Relaxed structures from a DFT study of one Mg atom on free-standing graphene with a trivacancy

They can include metastable forms and reference structures, such as a clean host or a free molecule. Learned potentials proposed many of the starting structures, and made any amorphous part.

A slab (C69Mg), relaxed in r2SCAN+rVV10:
70
Lattice="14.7285 0 0 -7.3642 12.7552 0 0 0 14" pbc="T T F"
C 7.363 0.133 6.542
C 4.898 1.535 6.55
C 9.827 1.536 6.548
C 7.363 1.555 6.538
C 6.132 2.264 6.537
C 8.594 2.264 6.535
C 3.668 3.646 6.543
C 11.057 3.647 6.54
C 6.136 3.687 6.529
C 8.59 3.687 6.527
C -2.457 4.375 6.526
C 2.455 4.374 6.529
C 4.9 4.386 6.529
C 7.363 4.411 6.521
C 9.825 4.387 6.526
C -2.465 5.797 6.511
C -0.001 5.785 6.523
C 2.462 5.797 6.513
C 4.916 5.827 6.516
C 7.363 5.85 6.51
C 9.81 5.828 6.514
C -3.69 6.526 6.51
C -1.228 6.495 6.513
C 1.225 6.495 6.514
C 3.687 6.526 6.512
C 6.146 6.576 6.508
C 8.58 6.576 6.507
C -1.225 7.911 6.514
C 1.222 7.911 6.514
C -3.689 7.953 6.515
C 3.687 7.952 6.516
C 6.153 8.031 6.505
C 8.572 8.031 6.505
C -2.447 8.626 6.519
C -0.001 8.621 6.518
C 2.444 8.626 6.519
C -4.911 8.699 6.52
C 4.908 8.698 6.52
C 7.363 8.815 6.496
C -2.43 10.037 6.53
C -0.001 10.043 6.529
C 2.428 10.038 6.531
C -4.886 10.122 6.545
C 4.884 10.122 6.543
C 7.363 10.369 6.478
C -3.629 10.743 6.54
C 3.627 10.744 6.539
C -1.214 10.756 6.536
C 1.211 10.756 6.536
C 6 10.992 6.55
C -1.225 12.172 6.546
C 1.222 12.172 6.546
C 4.907 0.124 6.558
C 9.818 0.125 6.557
C 2.396 1.437 6.61
C 12.33 1.438 6.608
C 3.646 2.196 6.563
C 11.079 2.197 6.56
C -1.232 3.658 6.567
C 1.229 3.658 6.568
C -0.001 4.363 6.557
C -6.002 10.994 6.553
C -3.679 12.146 6.558
C 3.676 12.147 6.558
C -4.942 12.736 6.561
C 4.939 12.738 6.561
C -1.203 2.236 6.686
C 1.2 2.235 6.686
C -0.002 1.569 6.874
Mg 7.361 12.398 7.522
